Relaxed crystal structures

Ga4Hf5O16 (C2/m), relaxed in r2SCAN:
{"group": "C2/m", "cell": {"a": 18.21, "b": 3.166, "c": 10.823, "beta": 102.24}, "sites": [["Hf", "2a", 0, 0, 0], ["Hf", "4i", 0.0615, 0.5, 0.3237], ["Hf", "4i", 0.1202, 0, 0.648], ["Ga", "4i", 0.1726, 0.5, 0.9508], ["Ga", "4i", 0.2124, 0, 0.2419], ["O", "4i", 0.0353, 0, 0.1982], ["O", "4i", 0.0737, 0.5, 0.9923], ["O", "4i", 0.0935, 0, 0.4473], ["O", "4i", 0.1516, 0, 0.8396], ["O", "4i", 0.9536, 0.5, 0.3541], ["O", "4i", 0.1685, 0.5, 0.2772], ["O", "4i", 0.1947, 0.5, 0.6492], ["O", "4i", 0.217, 0, 0.0731]]}

Be2Hf7O16 (Fm-3m), relaxed in r2SCAN:
{"group": "Fm-3m", "cell": {"a": 10.429}, "sites": [["Be", "8c", 0.25, 0.25, 0.25], ["Hf", "4b", 0.5, 0.5, 0.5], ["Hf", "24d", 0, 0.25, 0.25], ["O", "32f", 0.1524, 0.1524, 0.1524], ["O", "32f", 0.3798, 0.3798, 0.3798]]}

Ga4Hf3Sn2O16 (C2/m), relaxed in r2SCAN:
{"group": "C2/m", "cell": {"a": 18.163, "b": 3.158, "c": 10.746, "beta": 102.21}, "sites": [["Hf", "2a", 0, 0, 0], ["Hf", "4i", 0.0611, 0.5, 0.3253], ["Sn", "4i", 0.1208, 0, 0.6472], ["Ga", "4i", 0.1726, 0.5, 0.95], ["Ga", "4i", 0.2131, 0, 0.2434], ["O", "4i", 0.0355, 0, 0.2001], ["O", "4i", 0.0736, 0.5, 0.9922], ["O", "4i", 0.0927, 0, 0.4509], ["O", "4i", 0.1528, 0, 0.8391], ["O", "4i", 0.9526, 0.5, 0.3537], ["O", "4i", 0.1688, 0.5, 0.2791], ["O", "4i", 0.1945, 0.5, 0.6438], ["O", "4i", 0.216, 0, 0.0726]]}

Ga2Al2Hf3Sn2O16 (C2/m), relaxed in r2SCAN:
{"group": "C2/m", "cell": {"a": 17.97, "b": 3.132, "c": 10.724, "beta": 102.07}, "sites": [["Hf", "2a", 0, 0, 0], ["Hf", "4i", 0.0617, 0.5, 0.3263], ["Sn", "4i", 0.122, 0, 0.6497], ["Al", "4i", 0.1738, 0.5, 0.9498], ["Ga", "4i", 0.2127, 0, 0.2384], ["O", "4i", 0.0352, 0, 0.1996], ["O", "4i", 0.0763, 0.5, 0.9912], ["O", "4i", 0.0938, 0, 0.4521], ["O", "4i", 0.1547, 0, 0.8426], ["O", "4i", 0.9522, 0.5, 0.353], ["O", "4i", 0.1683, 0.5, 0.2752], ["O", "4i", 0.1961, 0.5, 0.6445], ["O", "4i", 0.2169, 0, 0.0682]]}

Ga2Al2Hf3Sn2O16 (C2/m), relaxed in PBEsol:
{"group": "C2/m", "cell": {"a": 17.98, "b": 3.131, "c": 10.725, "beta": 101.98}, "sites": [["Hf", "2a", 0, 0, 0], ["Hf", "4i", 0.0616, 0.5, 0.3256], ["Sn", "4i", 0.1221, 0, 0.6491], ["Al", "4i", 0.1737, 0.5, 0.9498], ["Ga", "4i", 0.213, 0, 0.2383], ["O", "4i", 0.0351, 0, 0.1993], ["O", "4i", 0.0759, 0.5, 0.9907], ["O", "4i", 0.0935, 0, 0.451], ["O", "4i", 0.1554, 0, 0.8424], ["O", "4i", 0.9523, 0.5, 0.353], ["O", "4i", 0.1681, 0.5, 0.275], ["O", "4i", 0.1964, 0.5, 0.6422], ["O", "4i", 0.2165, 0, 0.0673]]}

Y2MgHf6O16 (R-3), relaxed in r2SCAN:
{"group": "R-3", "cell": {"a": 6.326, "c": 25.945}, "sites": [["Y", "6c", 0, 0, 0.3336], ["Mg", "3a", 0, 0, 0], ["Hf", "18f", 0.0022, 0.3703, 0.887], ["O", "6c", 0, 0, 0.2386], ["O", "6c", 0, 0, 0.4265], ["O", "18f", 0.0054, 0.3126, 0.9629], ["O", "18f", 0.0122, 0.2846, 0.1348]]}

Ga4Hf3Ge2O16 (C2/m), relaxed in r2SCAN:
{"group": "C2/m", "cell": {"a": 18.06, "b": 3.084, "c": 10.482, "beta": 103.54}, "sites": [["Hf", "2a", 0, 0, 0], ["Hf", "4i", 0.0605, 0.5, 0.3361], ["Ge", "4i", 0.1193, 0, 0.6522], ["Ga", "4i", 0.1722, 0.5, 0.9478], ["Ga", "4i", 0.2158, 0, 0.2517], ["O", "4i", 0.037, 0, 0.2057], ["O", "4i", 0.0745, 0.5, 0.9925], ["O", "4i", 0.0914, 0, 0.4692], ["O", "4i", 0.1501, 0, 0.8308], ["O", "4i", 0.9485, 0.5, 0.3487], ["O", "4i", 0.1706, 0.5, 0.2923], ["O", "4i", 0.1862, 0.5, 0.6453], ["O", "4i", 0.2159, 0, 0.074]]}
